Relaxed structures: F-43m AlAs(110) on Pnma SnSe(100)

5 cells of AlAs(110) on 6 of SnSe(100), with [1-1-1] along [021]; the film is strained by +4.8% and −4.4% in the plane and +0.3% along its normal. The learned potential PET-MAD placed the film on the substrate, for up to three pairs of terminations. DFT then relaxed up to 6 Å on each side of the interface, with the rest of the substrate held and the rest of the film rigid, and the same atoms of each slab alone.

The interface (45 Al, 45 As, 48 Se and 48 Sn atoms), relaxed in r2SCAN+rVV10:
186
Lattice="8.2244 4.6081 0 -8.2244 9.2161 0 0 0 53.76" pbc="T T F"
Sn -1.044 4.126 7.042
Sn 3.068 4.126 7.042
Sn 7.18 4.126 7.042
Sn -5.156 8.734 7.042
Sn -1.044 8.734 7.042
Sn 3.068 8.734 7.042
Se 1.012 2.27 7.347
Se -3.1 6.878 7.347
Se 1.012 6.878 7.347
Se 5.124 6.878 7.347
Se -3.1 11.486 7.347
Se 1.012 11.486 7.347
Se -1.045 4.575 9.744
Se 3.067 4.575 9.744
Se 7.179 4.575 9.744
Se -5.158 9.184 9.744
Se -1.046 9.184 9.744
Se 3.067 9.184 9.744
Sn 1.01 1.81 10.047
Sn -3.103 6.418 10.047
Sn 1.01 6.418 10.047
Sn 5.122 6.418 10.047
Sn -3.103 11.026 10.047
Sn 1.01 11.026 10.047
Sn -1.028 2.869 12.806
Sn 3.084 2.869 12.806
Sn -5.14 7.477 12.806
Sn -1.028 7.477 12.806
Sn 3.084 7.477 12.806
Sn -1.028 12.085 12.806
Se -3.084 4.697 13.142
Se 1.028 4.697 13.142
Se 5.14 4.697 13.142
Se -7.196 9.305 13.142
Se -3.084 9.305 13.142
Se 1.028 9.305 13.142
Se -1.028 2.393 15.531
Se 3.084 2.393 15.531
Se -5.14 7.001 15.531
Se -1.028 7.001 15.531
Se 3.084 7.001 15.531
Se -1.028 11.609 15.531
Sn -3.084 5.173 15.867
Sn 1.028 5.173 15.867
Sn 5.14 5.173 15.867
Sn -7.196 9.781 15.867
Sn -3.084 9.781 15.867
Sn 1.028 9.781 15.867
Sn -1.028 4.043 18.549
Sn 3.084 4.043 18.549
Sn 7.196 4.043 18.549
Sn -5.14 8.651 18.549
Sn -1.028 8.651 18.549
Sn 3.084 8.651 18.549
Se 1.028 2.216 18.885
Se -3.084 6.824 18.885
Se 1.028 6.824 18.885
Se 5.14 6.824 18.885
Se -3.084 11.432 18.885
Se 1.028 11.432 18.885
Se -1.028 4.519 21.274
Se 3.084 4.519 21.274
Se 7.196 4.519 21.274
Se -5.14 9.128 21.274
Se -1.028 9.128 21.274
Se 3.084 9.128 21.274
Sn 1.028 1.739 21.61
Sn -3.084 6.347 21.61
Sn 1.028 6.347 21.61
Sn 5.14 6.347 21.61
Sn -3.084 10.956 21.61
Sn 1.028 10.956 21.61
Sn -1.067 7.668 23.875
Sn -5.157 7.405 24.346
Sn 3.126 7.504 24.302
Sn -0.991 2.922 24.375
Sn 3.044 2.937 24.431
Sn -1.037 12.064 24.37
Se -3.116 9.291 24.489
Se -3.025 4.772 24.584
Se 5.155 4.711 24.688
Se -7.186 9.274 24.688
Se 1.005 9.277 24.748
Se 0.992 4.787 24.783
Se 3.119 7.079 26.972
Se -0.988 2.402 27.097
Se 3.145 2.4 27.133
Se -5.132 6.985 27.052
Se -1.039 11.61 27.057
Sn -3.039 9.676 27.345
Sn -3.184 5.006 27.391
Sn 5.165 5.191 27.386
Sn -7.146 9.801 27.383
Sn 1.032 9.792 27.46
Sn 1.16 5.117 27.592
Se -1.039 6.838 27.974
As 0.955 2.891 30.274
As -3.975 5.619 30.311
As 2.609 6.516 30.293
Al -1.86 6.904 30.33
As -2.34 9.356 30.313
As -0.762 13.044 30.28
Al -7.057 9.743 30.84
Al -0.446 10.698 30.85
Al 2.858 4.183 30.939
Al 4.479 7.894 30.902
As -0.607 6.078 32.337
Al -0.109 3.618 32.378
Al 6.491 4.492 32.43
Al -5.025 6.345 32.396
Al 1.512 7.236 32.391
As -5.491 8.813 32.444
As 1.102 9.731 32.447
Al -3.39 10.02 32.415
As 4.405 3.267 32.524
As 6.043 6.961 32.484
As 1.06 2.854 34.437
As -3.856 5.611 34.447
As 2.709 6.537 34.445
Al -1.745 6.807 34.418
Al 3.156 4.066 34.495
Al 4.811 7.749 34.479
As -2.211 9.279 34.453
Al -6.691 9.594 34.468
Al -0.113 10.495 34.465
As -0.555 12.971 34.465
As 4.375 3.298 36.465
Al -0.113 3.589 36.465
Al 6.466 4.51 36.465
As -0.559 6.063 36.465
Al -5.048 6.354 36.465
As 6.02 6.984 36.465
Al 1.532 7.275 36.465
As -5.494 8.828 36.465
As 1.086 9.749 36.465
Al -3.403 10.04 36.465
As 1.086 2.837 38.474
Al 3.176 4.05 38.474
As -3.849 5.602 38.474
As 2.731 6.524 38.474
Al -1.758 6.814 38.474
Al 4.821 7.736 38.474
As -2.204 9.288 38.474
Al -6.693 9.579 38.474
Al -0.113 10.501 38.474
As -0.559 12.975 38.474
As 4.375 3.298 40.484
Al -0.113 3.589 40.484
Al 6.466 4.51 40.484
As -0.559 6.063 40.484
Al -5.048 6.354 40.484
As 6.02 6.984 40.484
Al 1.532 7.275 40.484
As -5.494 8.828 40.484
As 1.086 9.749 40.484
Al -3.403 10.04 40.484
As 1.066 2.853 42.506
Al 3.164 4.063 42.47
As -3.869 5.617 42.506
As 2.711 6.539 42.506
Al -1.77 6.828 42.47
Al 4.809 7.75 42.47
As -2.224 9.304 42.506
Al -6.705 9.593 42.47
Al -0.125 10.514 42.47
As -0.579 12.99 42.506
As 4.377 3.293 44.475
As -0.558 6.058 44.475
As 6.021 6.979 44.475
As -5.493 8.822 44.475
As 1.087 9.744 44.475
Al -0.109 3.576 44.585
Al 6.47 4.498 44.585
Al -5.044 6.341 44.585
Al 1.536 7.263 44.585
Al -3.399 10.028 44.585
Al 2.785 4.249 46.033
Al -2.149 7.014 46.033
Al 4.43 7.935 46.033
Al -7.084 9.779 46.033
Al -0.505 10.7 46.033
As 0.924 2.9 46.712
As -4.011 5.665 46.712
As 2.569 6.586 46.712
As -2.366 9.351 46.712
As -0.721 13.037 46.712

The strained slab of F-43m AlAs(110) alone (45 Al and 45 As atoms), relaxed in r2SCAN+rVV10:
90
Lattice="8.2244 4.6081 0 -8.2244 9.2161 0 0 0 30.24" pbc="T T F"
As 0.936 2.895 6.875
As -3.999 5.66 6.874
As 2.581 6.582 6.874
As -2.354 9.345 6.875
As -0.709 13.032 6.875
Al 2.807 4.242 7.549
Al -2.129 7.006 7.549
Al 4.451 7.928 7.549
Al -7.063 9.772 7.549
Al -0.484 10.693 7.549
Al -0.097 3.57 9.01
Al 6.482 4.492 9.01
Al -5.032 6.335 9.01
Al 1.547 7.257 9.01
Al -3.387 10.021 9.01
As 4.386 3.283 9.112
As -0.549 6.048 9.112
As 6.03 6.969 9.112
As -5.484 8.812 9.112
As 1.096 9.734 9.112
As 1.075 2.85 11.084
Al 3.178 4.061 11.124
As -3.86 5.615 11.084
As 2.72 6.537 11.084
Al -1.757 6.825 11.124
Al 4.823 7.747 11.124
As -2.215 9.301 11.084
Al -6.691 9.591 11.124
Al -0.112 10.512 11.124
As -0.57 12.988 11.084
As 4.384 3.299 13.112
Al -0.104 3.59 13.112
Al 6.475 4.511 13.112
As -0.55 6.064 13.112
Al -5.039 6.355 13.112
As 6.029 6.985 13.112
Al 1.54 7.276 13.112
As -5.485 8.829 13.112
As 1.095 9.75 13.112
Al -3.394 10.041 13.112
As 1.095 2.838 15.121
Al 3.185 4.051 15.121
As -3.84 5.603 15.121
As 2.739 6.525 15.121
Al -1.749 6.816 15.121
Al 4.83 7.737 15.121
As -2.195 9.289 15.121
Al -6.684 9.58 15.121
Al -0.104 10.502 15.121
As -0.55 12.976 15.121
As 4.384 3.299 17.131
Al -0.104 3.59 17.131
Al 6.475 4.511 17.131
As -0.55 6.064 17.131
Al -5.039 6.355 17.131
As 6.029 6.985 17.131
Al 1.54 7.276 17.131
As -5.485 8.829 17.131
As 1.095 9.75 17.131
Al -3.394 10.041 17.131
Al 3.173 4.064 19.117
Al -1.761 6.829 19.117
Al 4.818 7.751 19.117
Al -6.696 9.594 19.117
Al -0.117 10.516 19.117
As 1.075 2.854 19.153
As -3.86 5.619 19.153
As 2.719 6.54 19.153
As -2.215 9.305 19.153
As -0.57 12.991 19.153
As 4.385 3.294 21.122
As -0.549 6.059 21.122
As 6.03 6.98 21.122
As -5.484 8.823 21.122
As 1.096 9.745 21.122
Al -0.1 3.578 21.232
Al 6.479 4.499 21.232
Al -5.035 6.342 21.232
Al 1.545 7.264 21.232
Al -3.39 10.029 21.232
Al 2.794 4.25 22.68
Al -2.141 7.015 22.68
Al 4.439 7.936 22.68
Al -7.075 9.78 22.68
Al -0.496 10.701 22.68
As 0.933 2.901 23.358
As -4.002 5.666 23.358
As 2.578 6.587 23.358
As -2.357 9.352 23.358
As -0.712 13.039 23.358
